Relaxed surfaces of Hf5Ge4 (Pnma)

Miller indices refer to the conventional cell with roughly a = 7.0 Å, b = 13.4 Å, c = 7.1 Å. A slab's termination, or an adsorbate's site, needn't be the most stable one. Unless it was free, the lattice is the bulk crystal's, which may come from another functional.

A (101) slab (32 Ge and 40 Hf atoms), relaxed in r2SCAN:
72
Lattice="9.9922 0 0 0 13.4133 0 0 0 25.5608" pbc="T T F"
Ge 1.671 3.353 7.666
Ge 5.163 3.353 8.641
Ge 7.76 3.353 8.608
Ge 5.659 7.416 8.822
Ge 5.659 12.704 8.822
Hf 9.851 1.714 8.854
Hf 9.851 4.993 8.854
Ge 1.197 7.357 8.929
Ge 1.197 12.763 8.929
Hf 3.273 1.44 8.964
Hf 3.273 5.267 8.964
Hf 8.329 7.731 9.079
Hf 8.329 12.389 9.079
Hf 0.915 10.06 9.291
Hf 5.955 10.06 9.26
Hf 3.418 8.355 10.082
Hf 3.418 11.765 10.082
Hf 6.503 1.531 10.209
Ge 1.601 3.353 10.218
Hf 6.503 5.175 10.209
Ge 8.409 10.06 10.371
Ge 8.839 0.625 11.196
Ge 8.839 6.081 11.196
Hf 4.071 3.353 11.291
Hf 9.069 3.353 11.311
Ge 4.15 0.537 11.48
Ge 4.15 6.17 11.48
Hf 6.761 8.047 11.799
Hf 0.13 8.329 11.765
Ge 2.192 10.06 11.804
Ge 4.862 10.06 11.755
Hf 0.13 11.791 11.765
Hf 6.761 12.073 11.799
Hf 1.548 1.367 12.101
Hf 1.548 5.339 12.101
Ge 6.601 3.353 12.436
Ge 8.443 10.06 13.125
Hf 3.504 8.074 13.46
Hf 3.504 12.046 13.46
Hf 8.282 1.34 13.762
Hf 4.921 1.622 13.796
Ge 0.19 3.353 13.806
Ge 2.86 3.353 13.756
Hf 4.921 5.085 13.796
Hf 8.282 5.366 13.762
Ge 0.902 7.243 14.081
Ge 0.902 12.877 14.081
Hf 5.974 10.06 14.25
Hf 0.98 10.06 14.27
Ge 6.205 7.332 14.365
Ge 6.205 12.788 14.365
Ge 6.635 3.353 15.19
Ge 3.451 10.06 15.343
Hf 8.54 8.238 15.352
Hf 8.54 11.882 15.352
Hf 1.633 1.649 15.478
Hf 1.633 5.058 15.478
Hf 4.137 3.353 16.27
Hf 9.089 3.353 16.301
Hf 6.715 1.024 16.481
Hf 6.715 5.683 16.481
Ge 3.854 0.651 16.632
Ge 3.854 6.056 16.632
Hf 1.779 8.146 16.597
Hf 1.779 11.973 16.597
Ge 9.385 0.709 16.738
Ge 9.385 5.998 16.738
Hf 5.193 8.42 16.707
Hf 5.193 11.699 16.707
Ge 9.88 10.06 16.92
Ge 7.284 10.06 16.952
Ge 3.38 10.06 17.895

A (101) slab with H added as an adsorbate (32 Ge, 1 H and 40 Hf atoms), relaxed in r2SCAN with the first 51 atoms held:
73
Lattice="9.9922 0 0 0 13.4133 0 0 0 25.5608" pbc="T T F"
Ge 1.671 3.353 6.416
Ge 5.163 3.353 7.391
Ge 7.76 3.353 7.358
Hf 9.851 1.714 7.604
Hf 9.851 4.993 7.604
Ge 5.659 7.416 7.572
Ge 5.659 12.704 7.572
Hf 3.273 1.44 7.714
Hf 3.273 5.267 7.714
Ge 1.197 7.357 7.679
Ge 1.197 12.763 7.679
Hf 8.329 7.731 7.829
Hf 8.329 12.389 7.829
Hf 0.915 10.06 8.041
Hf 5.955 10.06 8.01
Hf 3.418 8.355 8.832
Hf 3.418 11.765 8.832
Hf 6.503 1.531 8.959
Ge 1.601 3.353 8.968
Hf 6.503 5.175 8.959
Ge 8.409 10.06 9.121
Ge 8.839 0.625 9.946
Ge 8.839 6.081 9.946
Hf 4.071 3.353 10.041
Hf 9.069 3.353 10.061
Ge 4.15 0.537 10.23
Ge 4.15 6.17 10.23
Hf 6.761 8.047 10.549
Hf 0.13 8.329 10.515
Ge 4.862 10.06 10.505
Hf 0.13 11.791 10.515
Hf 6.761 12.073 10.549
Ge 2.192 10.06 10.554
Hf 1.548 1.367 10.851
Hf 1.548 5.339 10.851
Ge 6.601 3.353 11.186
Ge 8.443 10.06 11.875
Hf 3.504 8.074 12.21
Hf 3.504 12.046 12.21
Hf 8.282 1.34 12.512
Hf 4.921 1.622 12.546
Ge 2.86 3.353 12.506
Hf 4.921 5.085 12.546
Hf 8.282 5.366 12.512
Ge 0.19 3.353 12.556
Ge 0.902 7.243 12.831
Ge 0.902 12.877 12.831
Hf 0.98 10.06 13.02
Hf 5.974 10.06 13
Ge 6.205 7.332 13.115
Ge 6.205 12.788 13.115
Ge 6.648 3.353 13.92
Hf 8.531 8.247 14.107
Ge 3.447 10.06 14.089
Hf 8.531 11.873 14.107
Hf 1.638 1.669 14.243
Hf 1.638 5.037 14.243
Hf 4.173 3.353 15.008
Hf 9.091 3.353 15.065
Hf 6.72 1.035 15.229
Hf 6.72 5.671 15.228
Hf 1.769 8.134 15.333
Hf 1.769 11.986 15.333
Ge 3.866 0.659 15.374
H 1.15 3.353 15.355
Ge 3.866 6.047 15.374
Ge 9.375 0.693 15.476
Ge 9.375 6.013 15.476
Hf 5.188 8.424 15.458
Hf 5.188 11.696 15.458
Ge 7.278 10.06 15.708
Ge 9.886 10.06 15.677
Ge 3.37 10.06 16.638

A (101) slab with H added as an adsorbate (32 Ge, 1 H and 40 Hf atoms), relaxed in r2SCAN with the first 51 atoms held:
73
Lattice="9.9922 0 0 0 13.4133 0 0 0 25.5608" pbc="T T F"
Ge 1.671 3.353 6.416
Ge 5.163 3.353 7.391
Ge 7.76 3.353 7.358
Hf 9.851 1.714 7.604
Hf 9.851 4.993 7.604
Ge 5.659 7.416 7.572
Ge 5.659 12.704 7.572
Hf 3.273 1.44 7.714
Hf 3.273 5.267 7.714
Ge 1.197 7.357 7.679
Ge 1.197 12.763 7.679
Hf 8.329 7.731 7.829
Hf 8.329 12.389 7.829
Hf 0.915 10.06 8.041
Hf 5.955 10.06 8.01
Hf 3.418 8.355 8.832
Hf 3.418 11.765 8.832
Hf 6.503 1.531 8.959
Ge 1.601 3.353 8.968
Hf 6.503 5.175 8.959
Ge 8.409 10.06 9.121
Ge 8.839 0.625 9.946
Ge 8.839 6.081 9.946
Hf 4.071 3.353 10.041
Hf 9.069 3.353 10.061
Ge 4.15 0.537 10.23
Ge 4.15 6.17 10.23
Hf 6.761 8.047 10.549
Hf 0.13 8.329 10.515
Ge 4.862 10.06 10.505
Hf 0.13 11.791 10.515
Hf 6.761 12.073 10.549
Ge 2.192 10.06 10.554
Hf 1.548 1.367 10.851
Hf 1.548 5.339 10.851
Ge 6.601 3.353 11.186
Ge 8.443 10.06 11.875
Hf 3.504 8.074 12.21
Hf 3.504 12.046 12.21
Hf 8.282 1.34 12.512
Hf 4.921 1.622 12.546
Ge 2.86 3.353 12.506
Hf 4.921 5.085 12.546
Hf 8.282 5.366 12.512
Ge 0.19 3.353 12.556
Ge 0.902 7.243 12.831
Ge 0.902 12.877 12.831
Hf 0.98 10.06 13.02
Hf 5.974 10.06 13
Ge 6.205 7.332 13.115
Ge 6.205 12.788 13.115
Ge 6.634 3.324 13.96
Hf 8.546 8.224 14.092
Ge 3.458 10.069 14.103
Hf 8.561 11.867 14.068
Hf 1.593 1.645 14.206
Hf 1.622 5.06 14.232
Hf 4.127 3.333 15.024
Hf 9.077 3.342 15.052
Hf 6.709 5.674 15.224
Ge 3.794 0.618 15.275
Hf 6.657 0.964 15.312
Hf 1.785 8.151 15.348
Hf 1.778 11.967 15.348
Ge 3.852 6.035 15.392
Hf 5.186 8.41 15.445
Ge 9.362 0.701 15.478
Ge 9.378 5.988 15.499
Hf 5.237 11.729 15.563
Ge 7.293 10.026 15.675
Ge 9.879 10.055 15.666
H 6.309 12.989 16.64
Ge 3.393 10.069 16.661

A (101) slab with H added as an adsorbate (32 Ge, 1 H and 40 Hf atoms), relaxed in r2SCAN with the first 51 atoms held:
73
Lattice="9.9922 0 0 0 13.4133 0 0 0 25.5608" pbc="T T F"
Ge 1.671 3.353 6.416
Ge 5.163 3.353 7.391
Ge 7.76 3.353 7.358
Hf 9.851 1.714 7.604
Hf 9.851 4.993 7.604
Ge 5.659 7.416 7.572
Ge 5.659 12.704 7.572
Hf 3.273 1.44 7.714
Hf 3.273 5.267 7.714
Ge 1.197 7.357 7.679
Ge 1.197 12.763 7.679
Hf 8.329 7.731 7.829
Hf 8.329 12.389 7.829
Hf 0.915 10.06 8.041
Hf 5.955 10.06 8.01
Hf 3.418 8.355 8.832
Hf 3.418 11.765 8.832
Hf 6.503 1.531 8.959
Ge 1.601 3.353 8.968
Hf 6.503 5.175 8.959
Ge 8.409 10.06 9.121
Ge 8.839 0.625 9.946
Ge 8.839 6.081 9.946
Hf 4.071 3.353 10.041
Hf 9.069 3.353 10.061
Ge 4.15 0.537 10.23
Ge 4.15 6.17 10.23
Hf 6.761 8.047 10.549
Hf 0.13 8.329 10.515
Ge 4.862 10.06 10.505
Hf 0.13 11.791 10.515
Hf 6.761 12.073 10.549
Ge 2.192 10.06 10.554
Hf 1.548 1.367 10.851
Hf 1.548 5.339 10.851
Ge 6.601 3.353 11.186
Ge 8.443 10.06 11.875
Hf 3.504 8.074 12.21
Hf 3.504 12.046 12.21
Hf 8.282 1.34 12.512
Hf 4.921 1.622 12.546
Ge 2.86 3.353 12.506
Hf 4.921 5.085 12.546
Hf 8.282 5.366 12.512
Ge 0.19 3.353 12.556
Ge 0.902 7.243 12.831
Ge 0.902 12.877 12.831
Hf 0.98 10.06 13.02
Hf 5.974 10.06 13
Ge 6.205 7.332 13.115
Ge 6.205 12.788 13.115
Ge 6.697 3.353 13.774
Hf 8.536 8.229 14.109
Ge 3.46 10.06 14.092
Hf 8.536 11.891 14.109
Hf 1.573 1.655 14.24
Hf 1.573 5.052 14.24
Hf 4.218 3.353 15.027
Hf 9.067 3.353 15.037
Ge 3.81 0.639 15.327
Hf 6.608 1.186 15.282
Hf 6.608 5.52 15.282
Ge 3.81 6.067 15.327
Hf 1.785 8.165 15.347
Hf 1.785 11.955 15.347
Ge 9.294 0.727 15.501
Ge 9.294 5.98 15.501
Hf 5.204 8.408 15.453
Hf 5.204 11.712 15.453
Ge 7.28 10.06 15.697
Ge 9.869 10.06 15.663
H 5.793 3.353 16.338
Ge 3.396 10.06 16.647

A (101) slab with N added as an adsorbate (32 Ge, 40 Hf and 1 N atoms), relaxed in r2SCAN with the first 51 atoms held:
73
Lattice="9.9922 0 0 0 13.4133 0 0 0 25.5608" pbc="T T F"
Ge 1.671 3.353 6.416
Ge 5.163 3.353 7.391
Ge 7.76 3.353 7.358
Hf 9.851 1.714 7.604
Hf 9.851 4.993 7.604
Ge 5.659 7.416 7.572
Ge 5.659 12.704 7.572
Hf 3.273 1.44 7.714
Hf 3.273 5.267 7.714
Ge 1.197 7.357 7.679
Ge 1.197 12.763 7.679
Hf 8.329 7.731 7.829
Hf 8.329 12.389 7.829
Hf 0.915 10.06 8.041
Hf 5.955 10.06 8.01
Hf 3.418 8.355 8.832
Hf 3.418 11.765 8.832
Hf 6.503 1.531 8.959
Ge 1.601 3.353 8.968
Hf 6.503 5.175 8.959
Ge 8.409 10.06 9.121
Ge 8.839 0.625 9.946
Ge 8.839 6.081 9.946
Hf 4.071 3.353 10.041
Hf 9.069 3.353 10.061
Ge 4.15 0.537 10.23
Ge 4.15 6.17 10.23
Hf 6.761 8.047 10.549
Hf 0.13 8.329 10.515
Ge 4.862 10.06 10.505
Hf 0.13 11.791 10.515
Hf 6.761 12.073 10.549
Ge 2.192 10.06 10.554
Hf 1.548 1.367 10.851
Hf 1.548 5.339 10.851
Ge 6.601 3.353 11.186
Ge 8.443 10.06 11.875
Hf 3.504 8.074 12.21
Hf 3.504 12.046 12.21
Hf 8.282 1.34 12.512
Hf 4.921 1.622 12.546
Ge 2.86 3.353 12.506
Hf 4.921 5.085 12.546
Hf 8.282 5.366 12.512
Ge 0.19 3.353 12.556
Ge 0.902 7.243 12.831
Ge 0.902 12.877 12.831
Hf 0.98 10.06 13.02
Hf 5.974 10.06 13
Ge 6.205 7.332 13.115
Ge 6.205 12.788 13.115
Ge 6.689 3.353 13.629
Hf 8.54 8.237 14.1
Ge 3.455 10.06 14.087
Hf 8.54 11.883 14.1
Hf 1.605 1.659 14.259
Hf 1.607 5.048 14.258
Hf 4.356 3.353 15.055
Hf 8.936 3.353 15.084
Hf 6.671 1.214 15.294
Hf 6.671 5.493 15.294
Hf 1.786 8.155 15.337
Hf 1.786 11.965 15.337
Ge 3.866 0.668 15.365
Ge 3.866 6.039 15.366
Ge 9.336 0.718 15.489
Ge 9.336 5.988 15.488
Hf 5.186 8.436 15.463
Hf 5.186 11.685 15.463
N 6.583 3.353 15.725
Ge 7.286 10.06 15.704
Ge 9.879 10.06 15.667
Ge 3.382 10.061 16.657

A (101) slab with N added as an adsorbate (32 Ge, 40 Hf and 1 N atoms), relaxed in r2SCAN with the first 51 atoms held:
73
Lattice="9.9922 0 0 0 13.4133 0 0 0 25.5608" pbc="T T F"
Ge 1.671 3.353 6.416
Ge 5.163 3.353 7.391
Ge 7.76 3.353 7.358
Hf 9.851 1.714 7.604
Hf 9.851 4.993 7.604
Ge 5.659 7.416 7.572
Ge 5.659 12.704 7.572
Hf 3.273 1.44 7.714
Hf 3.273 5.267 7.714
Ge 1.197 7.357 7.679
Ge 1.197 12.763 7.679
Hf 8.329 7.731 7.829
Hf 8.329 12.389 7.829
Hf 0.915 10.06 8.041
Hf 5.955 10.06 8.01
Hf 3.418 8.355 8.832
Hf 3.418 11.765 8.832
Hf 6.503 1.531 8.959
Ge 1.601 3.353 8.968
Hf 6.503 5.175 8.959
Ge 8.409 10.06 9.121
Ge 8.839 0.625 9.946
Ge 8.839 6.081 9.946
Hf 4.071 3.353 10.041
Hf 9.069 3.353 10.061
Ge 4.15 0.537 10.23
Ge 4.15 6.17 10.23
Hf 6.761 8.047 10.549
Hf 0.13 8.329 10.515
Ge 4.862 10.06 10.505
Hf 0.13 11.791 10.515
Hf 6.761 12.073 10.549
Ge 2.192 10.06 10.554
Hf 1.548 1.367 10.851
Hf 1.548 5.339 10.851
Ge 6.601 3.353 11.186
Ge 8.443 10.06 11.875
Hf 3.504 8.074 12.21
Hf 3.504 12.046 12.21
Hf 8.282 1.34 12.512
Hf 4.921 1.622 12.546
Ge 2.86 3.353 12.506
Hf 4.921 5.085 12.546
Hf 8.282 5.366 12.512
Ge 0.19 3.353 12.556
Ge 0.902 7.243 12.831
Ge 0.902 12.877 12.831
Hf 0.98 10.06 13.02
Hf 5.974 10.06 13
Ge 6.205 7.332 13.115
Ge 6.205 12.788 13.115
Ge 6.675 3.353 14.081
Hf 8.526 8.254 14.083
Ge 3.464 10.06 14.09
Hf 8.526 11.866 14.083
Hf 1.681 1.579 14.254
Hf 1.681 5.127 14.253
Hf 3.923 3.353 15.158
Hf 9.443 3.353 15.204
Hf 6.732 1.017 15.252
Hf 6.732 5.689 15.252
Hf 1.796 8.186 15.346
Hf 1.797 11.934 15.346
Ge 3.946 0.618 15.38
N 1.683 3.353 15.371
Ge 3.946 6.089 15.38
Ge 9.373 0.652 15.459
Ge 9.373 6.054 15.459
Hf 5.224 8.449 15.47
Hf 5.224 11.67 15.47
Ge 7.315 10.06 15.712
Ge 9.882 10.06 15.662
Ge 3.402 10.06 16.661
